Relaxed structures from a DFT study of an adlayer of CH3CH(CH2)CH3 on Al/Ir-terminated IrAl(110)

They can include metastable forms and reference structures, such as a clean host or a free molecule. Learned potentials proposed many of the starting structures, and made any amorphous part.

A slab (Al32C12H27Ir32), relaxed in rev-vdW-DF2 with the first 32 atoms held:
103
Lattice="10.4141 0 0 -3.4714 9.8185 0 0 0 27.5" pbc="T T F"
Ir 0.868 1.227 6
Al 3.471 1.227 6
Ir 6.075 1.227 6
Al 8.678 1.227 6
Al 0 3.682 6
Ir 2.603 3.682 6
Al 5.207 3.682 6
Ir 7.81 3.682 6
Ir -0.868 6.136 6
Al 1.736 6.136 6
Ir 4.339 6.136 6
Al 6.943 6.136 6
Al -1.736 8.591 6
Ir 0.868 8.591 6
Al 3.471 8.591 6
Ir 6.075 8.591 6
Al 0 0 8.126
Ir 2.603 0 8.126
Al 5.207 0 8.126
Ir 7.81 0 8.126
Ir -0.868 2.455 8.126
Al 1.736 2.455 8.126
Ir 4.339 2.455 8.126
Al 6.943 2.455 8.126
Al -1.736 4.909 8.126
Ir 0.868 4.909 8.126
Al 3.471 4.909 8.126
Ir 6.075 4.909 8.126
Ir -2.603 7.364 8.126
Al 0 7.364 8.126
Ir 2.603 7.364 8.126
Al 5.207 7.364 8.126
Ir 0.894 1.211 10.213
Ir 6.104 1.21 10.2
Ir 2.575 3.703 10.203
Ir 7.818 3.674 10.202
Ir -0.848 6.119 10.202
Ir 4.328 6.142 10.203
Ir 0.847 8.608 10.209
Ir 6.051 8.607 10.204
Al 3.476 1.238 10.31
Al 8.684 1.226 10.3
Al 0.002 3.678 10.29
Al 5.206 3.683 10.256
Al 1.732 6.138 10.3
Al 6.939 6.134 10.265
Al -1.741 8.586 10.296
Al 3.469 8.592 10.289
Ir -0.856 2.459 12.295
Ir 4.371 2.504 12.27
Ir 6.067 4.9 12.28
Ir 7.79 7.336 12.274
Ir 2.595 7.382 12.294
Al 5.208 0.049 12.417
Al 1.773 2.471 12.443
Ir 0.862 4.909 12.433
Al -0.02 7.362 12.407
Al -3.469 9.81 12.425
Ir -0.878 9.815 12.446
Ir 4.339 9.811 12.43
Al 6.938 2.462 12.485
Al 3.477 4.911 12.489
Al 8.655 4.907 12.463
Al 5.207 7.342 12.462
H -0.691 2.666 14.485
H 2.584 7.693 14.462
C 7.864 0.054 14.619
C 0.88 5.056 14.619
H -2.539 7.644 14.572
C -0.688 9.8 14.626
H 3.186 0.977 14.871
H 8.209 1.065 14.871
H 1.781 5.634 14.86
H 0.031 5.689 14.939
H 0.096 9.081 14.928
H 5.743 0.311 14.999
H 5.189 9.191 14.973
H 0.691 0.285 15.119
H 1.667 3.11 15.159
C 3.129 9.576 15.439
C -0.454 3.063 15.51
C 0.873 3.805 15.506
C 2.781 8.098 15.495
C -1.916 9.529 15.511
C -2.299 8.056 15.581
H -1.287 3.732 15.791
H 3.614 7.505 15.911
H -1.464 7.456 15.985
H 1.876 7.901 16.091
H -0.448 2.2 16.193
H 7.231 7.888 16.216
C 1.845 0.224 16.932
C 6.785 0.296 16.868
H 2.104 1.292 16.926
H 6.972 1.38 16.857
C 1.225 4.229 16.944
H 2.217 4.702 16.983
H 0.486 4.957 17.319
H -0.775 9.493 17.37
H 4.171 9.625 17.358
H 5.89 0.109 17.482
H 0.976 0.08 17.594
H 1.226 3.368 17.63

A slab (Al32C12H27Ir32), relaxed in rev-vdW-DF2 with the first 32 atoms held:
103
Lattice="10.4141 0 0 -3.4714 9.8185 0 0 0 27.5" pbc="T T F"
Ir 0.868 1.227 6
Al 3.471 1.227 6
Ir 6.075 1.227 6
Al 8.678 1.227 6
Al 0 3.682 6
Ir 2.603 3.682 6
Al 5.207 3.682 6
Ir 7.81 3.682 6
Ir -0.868 6.136 6
Al 1.736 6.136 6
Ir 4.339 6.136 6
Al 6.943 6.136 6
Al -1.736 8.591 6
Ir 0.868 8.591 6
Al 3.471 8.591 6
Ir 6.075 8.591 6
Al 0 0 8.126
Ir 2.603 0 8.126
Al 5.207 0 8.126
Ir 7.81 0 8.126
Ir -0.868 2.455 8.126
Al 1.736 2.455 8.126
Ir 4.339 2.455 8.126
Al 6.943 2.455 8.126
Al -1.736 4.909 8.126
Ir 0.868 4.909 8.126
Al 3.471 4.909 8.126
Ir 6.075 4.909 8.126
Ir -2.603 7.364 8.126
Al 0 7.364 8.126
Ir 2.603 7.364 8.126
Al 5.207 7.364 8.126
Ir 0.894 1.208 10.215
Ir 6.101 1.212 10.198
Ir 2.575 3.704 10.203
Ir 7.819 3.673 10.201
Ir -0.847 6.12 10.201
Ir 4.329 6.142 10.203
Ir 0.849 8.606 10.209
Ir 6.05 8.608 10.205
Al 3.475 1.237 10.31
Al 8.684 1.224 10.3
Al 0.003 3.677 10.291
Al 5.206 3.684 10.254
Al 1.734 6.137 10.3
Al 6.94 6.134 10.265
Al -1.74 8.587 10.297
Al 3.47 8.593 10.29
Ir -0.857 2.455 12.296
Ir 4.379 2.5 12.268
Ir 6.065 4.9 12.279
Ir 7.801 7.333 12.274
Ir 2.593 7.384 12.295
Ir 2.596 0.003 12.447
Al 5.21 0.042 12.413
Al 1.775 2.469 12.438
Ir 0.861 4.902 12.43
Al -0.013 7.362 12.411
Ir 4.343 9.803 12.43
Al 6.947 9.802 12.441
Al 6.941 2.461 12.482
Al 3.477 4.907 12.489
Al 8.655 4.903 12.457
Al 5.218 7.345 12.461
H -0.647 2.61 14.482
H 2.827 7.536 14.469
C 7.73 0.126 14.618
C 0.806 5.049 14.614
H -2.353 7.557 14.609
C -0.59 9.803 14.619
H 6.796 0.63 14.932
H 8.539 0.818 14.882
H 3.226 1.004 14.853
H -0.106 5.593 14.921
H 1.642 5.709 14.872
H 0.251 9.138 14.895
H 1.718 3.143 15.119
H 5.241 8.059 15.062
H 0.797 0.163 15.193
C -0.391 2.983 15.513
C 0.895 3.791 15.49
C 3.153 7.823 15.508
C 4.41 8.674 15.467
C -1.766 9.452 15.546
C -2.064 7.959 15.608
H -1.245 3.596 15.847
H -1.172 7.401 15.943
H 2.311 8.374 15.961
H 3.303 6.885 16.066
H -0.316 2.099 16.164
H 7.523 7.731 16.3
C 1.256 4.214 16.925
C 4.798 9.067 16.904
H 5.743 9.631 16.917
C 2.027 0.145 16.961
H 2.215 1.229 16.96
H 2.233 4.722 16.953
H 0.5 4.912 17.32
H -0.539 9.467 17.349
H 4.019 9.704 17.352
H 4.92 8.178 17.542
H 1.302 3.347 17.602
H -2.268 9.754 17.662

A slab (Al32C12H27Ir32), relaxed in rev-vdW-DF2 with the first 32 atoms held:
103
Lattice="10.4141 0 0 -3.4714 9.8185 0 0 0 27.5" pbc="T T F"
Ir 0.868 1.227 6
Al 3.471 1.227 6
Ir 6.075 1.227 6
Al 8.678 1.227 6
Al 0 3.682 6
Ir 2.603 3.682 6
Al 5.207 3.682 6
Ir 7.81 3.682 6
Ir -0.868 6.136 6
Al 1.736 6.136 6
Ir 4.339 6.136 6
Al 6.943 6.136 6
Al -1.736 8.591 6
Ir 0.868 8.591 6
Al 3.471 8.591 6
Ir 6.075 8.591 6
Al 0 0 8.126
Ir 2.603 0 8.126
Al 5.207 0 8.126
Ir 7.81 0 8.126
Ir -0.868 2.455 8.126
Al 1.736 2.455 8.126
Ir 4.339 2.455 8.126
Al 6.943 2.455 8.126
Al -1.736 4.909 8.126
Ir 0.868 4.909 8.126
Al 3.471 4.909 8.126
Ir 6.075 4.909 8.126
Ir -2.603 7.364 8.126
Al 0 7.364 8.126
Ir 2.603 7.364 8.126
Al 5.207 7.364 8.126
Ir 0.855 1.234 10.202
Ir 6.099 1.209 10.204
Ir 2.58 3.697 10.202
Ir 7.787 3.698 10.212
Ir -0.838 6.119 10.201
Ir 4.364 6.119 10.211
Ir 0.875 8.584 10.203
Ir 6.051 8.61 10.2
Al 3.469 1.225 10.265
Al 8.673 1.229 10.3
Al -0.004 3.683 10.291
Al 5.203 3.675 10.298
Al 1.739 6.135 10.299
Al 6.949 6.145 10.309
Al -1.735 8.592 10.255
Al 3.475 8.589 10.291
Ir 4.31 2.435 12.275
Ir 9.534 2.469 12.296
Ir -2.58 7.419 12.269
Ir 2.615 7.365 12.294
Ir -0.877 9.809 12.279
Al 6.917 2.447 12.431
Ir 0.86 4.902 12.43
Al 3.469 4.902 12.426
Ir 6.066 4.91 12.448
Al -1.739 4.958 12.417
Al 5.237 7.377 12.429
Ir 4.316 9.817 12.431
Al 0.001 0.004 12.482
Al 5.179 0.007 12.459
Al 1.732 2.433 12.459
Al -0.009 7.371 12.486
H -0.896 2.777 14.466
H 2.573 7.72 14.477
H 4.352 2.822 14.636
C 0.961 4.901 14.618
C 6.217 4.947 14.629
C 4.499 9.721 14.617
H 8.464 0.842 14.896
H 1.361 5.888 14.884
H 6.658 5.929 14.86
H 5.199 8.918 14.918
H 5.898 0.397 15.043
H 1.722 4.172 14.95
H 6.964 4.201 14.958
H -1.151 5.229 15.01
H 4.114 5.313 15.046
C -0.309 4.649 15.444
C -0.703 3.182 15.5
C 4.96 4.748 15.494
C 2.711 8.136 15.513
C 3.223 9.566 15.462
C 4.554 3.285 15.63
H 0.103 2.565 15.933
H 3.428 7.474 16.026
H 1.735 8.06 16.018
H 5.363 2.702 16.102
H 8.791 3.02 16.083
H 3.643 3.164 16.238
H 5.473 6.409 16.831
C 6.966 0.234 16.896
H 7.271 1.292 16.905
C -0.101 5.174 16.875
C 5.212 5.34 16.89
H 0.108 6.255 16.87
H 0.752 4.665 17.354
H 6.051 4.818 17.381
H 4.306 9.464 17.355
H 6.07 0.131 17.528
H -0.994 5.002 17.496
H 4.325 5.237 17.535

A slab (Al32C16H36Ir32), relaxed in rev-vdW-DF2 with the first 32 atoms held:
116
Lattice="10.4141 0 0 -3.4714 9.8185 0 0 0 27.5" pbc="T T F"
Ir 0.868 1.227 6
Al 3.471 1.227 6
Ir 6.075 1.227 6
Al 8.678 1.227 6
Al 0 3.682 6
Ir 2.603 3.682 6
Al 5.207 3.682 6
Ir 7.81 3.682 6
Ir -0.868 6.136 6
Al 1.736 6.136 6
Ir 4.339 6.136 6
Al 6.943 6.136 6
Al -1.736 8.591 6
Ir 0.868 8.591 6
Al 3.471 8.591 6
Ir 6.075 8.591 6
Al 0 0 8.126
Ir 2.603 0 8.126
Al 5.207 0 8.126
Ir 7.81 0 8.126
Ir -0.868 2.455 8.126
Al 1.736 2.455 8.126
Ir 4.339 2.455 8.126
Al 6.943 2.455 8.126
Al -1.736 4.909 8.126
Ir 0.868 4.909 8.126
Al 3.471 4.909 8.126
Ir 6.075 4.909 8.126
Ir -2.603 7.364 8.126
Al 0 7.364 8.126
Ir 2.603 7.364 8.126
Al 5.207 7.364 8.126
Ir 0.89 1.21 10.208
Ir 6.093 1.215 10.204
Ir 2.582 3.695 10.205
Ir 7.787 3.7 10.207
Ir -0.845 6.119 10.208
Ir 4.357 6.124 10.204
Ir 0.846 8.605 10.205
Ir 6.051 8.609 10.207
Al 3.47 1.228 10.296
Al 8.68 1.23 10.294
Al -0.003 3.678 10.288
Al 5.204 3.68 10.286
Al 1.735 6.137 10.296
Al 6.944 6.139 10.294
Al -1.739 8.588 10.288
Al 3.469 8.589 10.287
Ir -0.864 2.458 12.287
Ir 4.34 2.461 12.289
Ir -2.6 7.367 12.287
Ir 2.604 7.37 12.289
Ir 2.593 0.001 12.445
Al 5.204 0.003 12.408
Al 10.411 0.004 12.441
Al 1.737 2.457 12.424
Al 6.952 2.459 12.417
Ir 0.858 4.91 12.445
Al 3.468 4.912 12.407
Ir 6.072 4.899 12.438
Al 8.676 4.913 12.441
Al 0.001 7.366 12.425
Al 5.216 7.369 12.417
Ir 4.336 9.808 12.438
H 4.617 2.58 14.509
H -0.692 2.676 14.524
H 2.886 7.488 14.511
H -2.428 7.584 14.523
C 2.768 0.045 14.63
C 7.717 0.143 14.622
C 1.036 4.952 14.63
C 5.984 5.05 14.623
H 6.773 0.632 14.93
H 8.514 0.851 14.881
H 3.019 1.087 14.867
H 1.918 4.357 14.937
H 5.042 5.543 14.931
H 6.784 5.756 14.881
H 1.29 5.993 14.867
H 0.181 9.273 14.938
H 6.991 3.188 15.101
H 5.258 8.102 15.102
H 0.678 0.136 15.202
H -1.054 5.048 15.202
C 4.902 2.925 15.54
C -0.388 3.033 15.542
C 6.148 3.795 15.494
C -0.13 4.531 15.536
C 3.17 7.833 15.541
C -2.123 7.941 15.541
C 4.414 8.707 15.494
C -1.868 9.439 15.535
H 0.525 2.479 15.819
H -1.208 7.389 15.816
H 4.041 3.49 15.939
H 2.307 8.396 15.94
H 5.043 2.022 16.156
H 9.222 2.752 16.241
H 3.313 6.932 16.158
H 7.489 7.657 16.241
C 6.519 4.222 16.924
H 7.441 4.822 16.933
C 4.783 9.137 16.925
H 5.704 9.739 16.933
C 1.908 0.083 16.972
H 2.068 1.172 17.019
C 0.177 4.994 16.972
H 0.338 6.082 17.018
H 1.093 4.504 17.341
H -0.645 9.414 17.342
H 5.713 4.836 17.361
H 3.976 9.749 17.361
H 6.669 3.347 17.578
H 4.936 8.263 17.579
H -0.643 4.738 17.661
H -2.382 9.644 17.661

A slab (Al32C16H36Ir32), relaxed in rev-vdW-DF2 with the first 32 atoms held:
116
Lattice="10.4141 0 0 -3.4714 9.8185 0 0 0 27.5" pbc="T T F"
Ir 0.868 1.227 6
Al 3.471 1.227 6
Ir 6.075 1.227 6
Al 8.678 1.227 6
Al 0 3.682 6
Ir 2.603 3.682 6
Al 5.207 3.682 6
Ir 7.81 3.682 6
Ir -0.868 6.136 6
Al 1.736 6.136 6
Ir 4.339 6.136 6
Al 6.943 6.136 6
Al -1.736 8.591 6
Ir 0.868 8.591 6
Al 3.471 8.591 6
Ir 6.075 8.591 6
Al 0 0 8.126
Ir 2.603 0 8.126
Al 5.207 0 8.126
Ir 7.81 0 8.126
Ir -0.868 2.455 8.126
Al 1.736 2.455 8.126
Ir 4.339 2.455 8.126
Al 6.943 2.455 8.126
Al -1.736 4.909 8.126
Ir 0.868 4.909 8.126
Al 3.471 4.909 8.126
Ir 6.075 4.909 8.126
Ir -2.603 7.364 8.126
Al 0 7.364 8.126
Ir 2.603 7.364 8.126
Al 5.207 7.364 8.126
Ir 0.893 1.208 10.21
Ir 6.094 1.214 10.203
Ir 2.58 3.698 10.206
Ir 7.788 3.699 10.205
Ir -0.849 6.122 10.205
Ir 4.358 6.123 10.206
Ir 0.85 8.604 10.203
Ir 6.053 8.609 10.207
Al 3.471 1.229 10.295
Al 8.683 1.229 10.294
Al -0.001 3.678 10.288
Al 5.204 3.681 10.287
Al 1.738 6.136 10.295
Al 6.943 6.139 10.295
Al -1.739 8.588 10.289
Al 3.471 8.589 10.287
Ir -0.859 2.456 12.287
Ir 4.354 2.45 12.288
Ir -2.585 7.358 12.289
Ir 2.612 7.365 12.289
Al 0.007 -0.001 12.444
Al 1.748 2.45 12.435
Al 6.959 2.453 12.417
Al -1.734 4.904 12.43
Ir 0.88 4.892 12.438
Al 3.473 4.903 12.425
Ir 6.082 4.891 12.435
Al 0.011 7.36 12.411
Al 5.224 7.363 12.414
Ir -0.867 9.813 12.443
Al 1.743 9.816 12.406
Ir 4.35 9.804 12.436
H 4.651 2.568 14.532
H 2.869 7.522 14.522
C 2.789 0.021 14.627
C 7.674 0.183 14.615
H -0.637 2.641 14.557
C 0.727 5.107 14.614
C 5.915 5.084 14.613
H -2.395 7.575 14.556
H 6.714 0.652 14.904
H 8.449 0.914 14.878
H 3.082 1.052 14.866
H 4.941 5.526 14.9
H -0.23 5.587 14.894
H 1.507 5.835 14.872
H 6.669 5.837 14.875
H 0.177 9.211 14.931
H 1.732 3.254 15.143
H 6.998 3.271 15.116
H 5.237 8.161 15.116
H 0.694 0.16 15.168
C 6.134 3.848 15.502
C 0.891 3.874 15.518
C 4.386 8.758 15.5
C -1.865 9.46 15.53
C 4.922 2.93 15.559
C -0.363 3.016 15.576
C 3.151 7.871 15.551
C -2.142 7.965 15.576
H -1.221 3.602 15.947
H -1.25 7.412 15.921
H 4.042 3.464 15.956
H 2.283 8.422 15.954
H 5.101 2.039 16.182
H -0.237 2.137 16.228
H 3.311 6.973 16.168
H 7.43 7.72 16.242
C 1.254 4.342 16.938
C 6.489 4.312 16.925
H 2.197 4.91 16.942
H 7.391 4.943 16.926
C 4.744 9.204 16.928
H 5.666 9.805 16.937
C 1.899 0.146 16.954
H 2.063 1.234 16.965
H 0.464 4.999 17.338
H -0.66 9.484 17.347
H 7.406 0.004 17.353
H 5.663 4.905 17.354
H 1.364 3.49 17.627
H 6.67 3.453 17.592
H 4.892 8.337 17.593
H -2.398 9.73 17.644

A slab (Al32C16H36Ir32), relaxed in rev-vdW-DF2 with the first 32 atoms held:
116
Lattice="10.4141 0 0 -3.4714 9.8185 0 0 0 27.5" pbc="T T F"
Ir 0.868 1.227 6
Al 3.471 1.227 6
Ir 6.075 1.227 6
Al 8.678 1.227 6
Al 0 3.682 6
Ir 2.603 3.682 6
Al 5.207 3.682 6
Ir 7.81 3.682 6
Ir -0.868 6.136 6
Al 1.736 6.136 6
Ir 4.339 6.136 6
Al 6.943 6.136 6
Al -1.736 8.591 6
Ir 0.868 8.591 6
Al 3.471 8.591 6
Ir 6.075 8.591 6
Al 0 0 8.126
Ir 2.603 0 8.126
Al 5.207 0 8.126
Ir 7.81 0 8.126
Ir -0.868 2.455 8.126
Al 1.736 2.455 8.126
Ir 4.339 2.455 8.126
Al 6.943 2.455 8.126
Al -1.736 4.909 8.126
Ir 0.868 4.909 8.126
Al 3.471 4.909 8.126
Ir 6.075 4.909 8.126
Ir -2.603 7.364 8.126
Al 0 7.364 8.126
Ir 2.603 7.364 8.126
Al 5.207 7.364 8.126
Ir 0.846 1.243 10.205
Ir 6.053 1.243 10.205
Ir 2.624 3.667 10.206
Ir 7.831 3.667 10.206
Ir -0.89 6.153 10.205
Ir 4.317 6.153 10.205
Ir 0.888 8.576 10.206
Ir 6.095 8.576 10.206
Al 3.469 1.224 10.289
Al 8.676 1.224 10.289
Al 0.002 3.683 10.294
Al 5.209 3.683 10.294
Al 1.734 6.134 10.289
Al 6.941 6.134 10.289
Al -1.734 8.592 10.294
Al 3.473 8.592 10.294
Ir 0.886 4.901 12.289
Ir 6.093 4.901 12.289
Ir -0.85 9.811 12.289
Ir 4.357 9.811 12.289
Ir -0.855 2.433 12.438
Al 1.742 2.444 12.427
Ir 4.352 2.433 12.438
Al 6.949 2.444 12.427
Al -1.715 4.902 12.417
Al 3.492 4.902 12.416
Ir -2.591 7.342 12.438
Ir 2.616 7.342 12.438
Al 0.006 7.353 12.428
Al 5.213 7.353 12.428
Al -3.451 9.811 12.417
Al 1.756 9.811 12.416
H 2.926 0.11 14.543
H 8.131 0.112 14.542
H 1.19 5.02 14.544
H 6.396 5.02 14.544
C 4.192 2.618 14.617
C 9.402 2.618 14.617
C 2.455 7.528 14.616
C 7.662 7.528 14.617
H 3.211 3.039 14.907
H 8.421 3.041 14.908
H -0.271 3.383 14.883
H 4.932 3.385 14.884
H 1.473 7.947 14.906
H 6.68 7.947 14.907
H -2.013 8.295 14.884
H 3.193 8.296 14.883
H 0.085 0.803 15.09
H 5.293 0.806 15.091
H -1.65 5.716 15.09
H 3.558 5.717 15.091
C 4.433 1.378 15.495
C 9.64 1.377 15.495
C 2.698 6.288 15.495
C 7.905 6.288 15.495
C 3.224 0.457 15.567
C 8.43 0.459 15.566
C 1.49 5.367 15.568
C 6.696 5.367 15.568
H 2.354 0.981 15.996
H 7.561 0.985 15.996
H 0.62 5.891 15.999
H 5.826 5.891 15.999
H 1.69 4.468 16.173
H 6.896 4.468 16.173
H -0.048 9.377 16.172
H 5.156 9.378 16.172
C -0.395 1.826 16.916
C 4.811 1.828 16.917
H 0.515 2.446 16.909
H 5.719 2.45 16.91
C -2.13 6.737 16.916
C 3.076 6.739 16.916
H -1.222 7.359 16.908
H 3.984 7.362 16.909
H 3.998 2.426 17.36
H 9.207 2.428 17.359
H 2.262 7.338 17.36
H 7.471 7.336 17.361
H -0.216 0.961 17.574
H 4.994 0.963 17.575
H -1.948 5.872 17.574
H 3.258 5.874 17.575

A slab (Al32C20H45Ir32), relaxed in rev-vdW-DF2 with the first 32 atoms held:
129
Lattice="10.4141 0 0 -3.4714 9.8185 0 0 0 27.5" pbc="T T F"
Ir 0.868 1.227 6
Al 3.471 1.227 6
Ir 6.075 1.227 6
Al 8.678 1.227 6
Al 0 3.682 6
Ir 2.603 3.682 6
Al 5.207 3.682 6
Ir 7.81 3.682 6
Ir -0.868 6.136 6
Al 1.736 6.136 6
Ir 4.339 6.136 6
Al 6.943 6.136 6
Al -1.736 8.591 6
Ir 0.868 8.591 6
Al 3.471 8.591 6
Ir 6.075 8.591 6
Al 0 0 8.126
Ir 2.603 0 8.126
Al 5.207 0 8.126
Ir 7.81 0 8.126
Ir -0.868 2.455 8.126
Al 1.736 2.455 8.126
Ir 4.339 2.455 8.126
Al 6.943 2.455 8.126
Al -1.736 4.909 8.126
Ir 0.868 4.909 8.126
Al 3.471 4.909 8.126
Ir 6.075 4.909 8.126
Ir -2.603 7.364 8.126
Al 0 7.364 8.126
Ir 2.603 7.364 8.126
Al 5.207 7.364 8.126
Ir 0.844 1.244 10.192
Ir 6.063 1.237 10.211
Ir 2.622 3.676 10.21
Ir 7.804 3.686 10.219
Ir -0.895 6.149 10.213
Ir 4.35 6.13 10.215
Ir 0.894 8.572 10.19
Ir 6.087 8.583 10.207
Al 3.472 1.232 10.259
Al 8.672 1.232 10.28
Al -0.011 3.683 10.291
Al 5.203 3.689 10.347
Al 1.736 6.132 10.279
Al -1.731 8.587 10.268
Al 3.472 8.586 10.285
Al 6.941 6.134 10.354
Ir 2.593 0.019 12.23
Ir 0.862 4.913 12.287
Ir 4.343 9.815 12.285
Al 0.009 0.012 12.402
Ir 4.253 2.408 12.392
Ir 9.498 2.446 12.422
Al 1.698 2.452 12.411
Al 6.925 2.491 12.389
Al 3.48 4.901 12.446
Al 8.666 4.926 12.43
Ir -2.526 7.421 12.414
Al 0.007 7.395 12.443
Ir 2.561 7.369 12.408
Al 5.19 7.353 12.396
Al 1.723 9.813 12.419
Ir 6.039 4.948 12.491
H 7.922 0.145 14.442
H 5.546 0.844 14.402
C 4.782 1.664 14.377
H 0.851 5.128 14.376
C 7.402 8.161 14.435
H 7.115 9.242 14.463
C -0.609 2.255 14.593
C 2.816 7.252 14.572
C 6.468 4.915 14.661
H 3.037 0.478 14.761
H 0.217 1.561 14.828
H 5.332 2.502 14.825
H 7.213 4.123 14.823
H 7.028 5.841 14.752
H 3.645 6.565 14.778
H 6.471 7.673 14.762
H -0.238 3.247 14.881
H 3.165 8.25 14.866
H 2.284 2.831 14.986
H 7.77 2.535 15.234
H -1.237 6.037 15.166
H 0.776 7.456 15.236
H -1.049 8.556 15.193
C 3.667 1.193 15.333
H 2.251 4.785 15.447
C 1.328 5.372 15.37
C 8.171 0.467 15.495
C 8.632 1.913 15.522
H 4.458 4.543 15.456
C 1.66 6.845 15.491
C -1.962 8.064 15.569
C 2.765 2.308 15.826
C 5.448 4.853 15.834
H 5.043 7.04 15.935
H 5.469 9.594 15.865
C -1.562 6.66 16.013
H 7.259 0.325 16.095
H 0.63 5.016 16.142
H 1.436 9.436 16.167
H 3.336 3.051 16.404
C 4.291 0.454 16.518
H 1.97 1.922 16.481
H 6.06 2.844 16.538
H 8.035 6.137 16.522
H 0.879 0.094 16.562
C 5.303 6.19 16.576
H -0.733 6.73 16.73
C -2.455 8.848 16.796
C 5.898 3.858 16.918
C 9.019 2.292 16.964
H -1.18 3.369 17.045
C 2.011 7.1 16.977
H 4.934 1.126 17.107
H 6.242 6.433 17.09
H 2.632 7.996 17.117
H 3.524 0.053 17.197
H 6.994 8.456 17.153
H -0.494 1.743 17.28
H 6.847 4.199 17.362
H 4.531 6.112 17.352
H 2.561 6.245 17.394
H 1.099 7.223 17.582
H -1.742 8.77 17.631
H 8.213 2.051 17.674
H 5.155 3.801 17.731

A slab (Al32C20H45Ir32), relaxed in rev-vdW-DF2 with the first 32 atoms held:
129
Lattice="10.4141 0 0 -3.4714 9.8185 0 0 0 27.5" pbc="T T F"
Ir 0.868 1.227 6
Al 3.471 1.227 6
Ir 6.075 1.227 6
Al 8.678 1.227 6
Al 0 3.682 6
Ir 2.603 3.682 6
Al 5.207 3.682 6
Ir 7.81 3.682 6
Ir -0.868 6.136 6
Al 1.736 6.136 6
Ir 4.339 6.136 6
Al 6.943 6.136 6
Al -1.736 8.591 6
Ir 0.868 8.591 6
Al 3.471 8.591 6
Ir 6.075 8.591 6
Al 0 0 8.126
Ir 2.603 0 8.126
Al 5.207 0 8.126
Ir 7.81 0 8.126
Ir -0.868 2.455 8.126
Al 1.736 2.455 8.126
Ir 4.339 2.455 8.126
Al 6.943 2.455 8.126
Al -1.736 4.909 8.126
Ir 0.868 4.909 8.126
Al 3.471 4.909 8.126
Ir 6.075 4.909 8.126
Ir -2.603 7.364 8.126
Al 0 7.364 8.126
Ir 2.603 7.364 8.126
Al 5.207 7.364 8.126
Ir 0.876 1.221 10.205
Ir 6.069 1.233 10.216
Ir 2.622 3.676 10.214
Ir 7.796 3.691 10.211
Ir -0.84 6.117 10.188
Ir 4.361 6.12 10.22
Ir 0.851 8.608 10.206
Ir 6.043 8.61 10.195
Al 3.474 1.23 10.343
Al 8.669 1.226 10.29
Al 0.005 3.68 10.275
Al 1.741 6.132 10.289
Al 6.94 6.134 10.274
Al -1.736 8.585 10.258
Al 3.465 8.592 10.284
Al 5.207 3.69 10.363
Ir 7.797 7.374 12.233
Ir -0.865 2.46 12.281
Ir 2.606 7.361 12.29
Al 5.177 0.005 12.41
Ir 7.781 0.002 12.434
Al 1.754 2.471 12.381
Al 6.92 2.451 12.379
Al -1.726 4.941 12.423
Ir 0.832 4.913 12.406
Al 3.491 4.904 12.448
Ir 6.117 4.988 12.444
Al -0.016 7.34 12.428
Al 5.214 7.383 12.445
Ir -0.896 9.725 12.379
Al 6.927 9.809 12.405
Ir 4.299 2.466 12.49
C 1.729 0.185 14.381
H 0.671 0.551 14.399
H -0.726 2.659 14.403
H 2.433 7.718 14.368
H 7.682 3.889 14.533
C 6.831 4.602 14.511
C 7.919 0.035 14.629
C 1.158 4.783 14.561
H 4.332 1.005 14.739
C 4.563 2.077 14.653
H 2.005 4.113 14.738
H 2.279 1.051 14.773
H 1.506 5.783 14.846
H 5.919 7.315 14.847
H 8.07 1.095 14.878
H 5.635 2.164 14.898
H 5.988 4.021 14.881
H 0.008 7.698 14.863
H 5.384 9.352 14.924
H 4 4.802 15.097
H -2.396 8.098 15.053
H 8.109 6.191 15.188
H 5.898 0.122 15.348
H -0.827 5.012 15.346
C -0.35 2.916 15.436
H 3.79 7.201 15.414
C 2.936 7.878 15.368
C -1.735 8.889 15.438
C 0.051 4.375 15.535
C 7.19 5.69 15.542
C 3.326 9.335 15.538
H 0.51 2.261 15.636
H 2.695 2.573 15.621
C -0.383 8.259 15.729
C 3.771 2.735 15.805
C 6.144 6.764 15.774
C 3.992 4.222 16.034
H 0.373 9.016 15.988
H 9.263 2.639 16.139
H 2.203 7.562 16.126
H 5.217 6.328 16.155
H 4.953 4.372 16.534
H 6.486 7.492 16.521
H -0.457 7.55 16.569
H -3.358 9.814 16.594
H 3.218 4.649 16.687
C -2.332 9.446 16.743
H 8.087 4.132 16.825
C 7.497 5.051 16.913
C 0.523 4.633 16.981
C 3.73 9.581 17.005
H 1.745 0.467 17.121
H 3.932 0.934 17.072
C 4.124 2.015 17.12
H 0.884 5.665 17.111
H 7.457 0.821 17.172
H 1.345 3.949 17.243
H 4.609 8.974 17.276
H 5.194 2.154 17.351
H 6.572 4.795 17.45
H -2.356 8.678 17.533
H 8.053 5.758 17.55
H -0.287 4.46 17.704
H 2.911 9.318 17.693
H 3.543 2.427 17.962
